Relaxed crystal structures

MgSc2Te4 (C2/m), relaxed in HSE06:
{"group": "C2/m", "cell": {"a": 15.368, "b": 4.141, "c": 7.191, "beta": 117.29}, "sites": [["Sc", "4i", 0.2578, 0, 0.2754], ["Mg", "2a", 0, 0, 0], ["Te", "4i", 0.1205, 0, 0.4509], ["Te", "4i", 0.3674, 0, 0.0286]]}
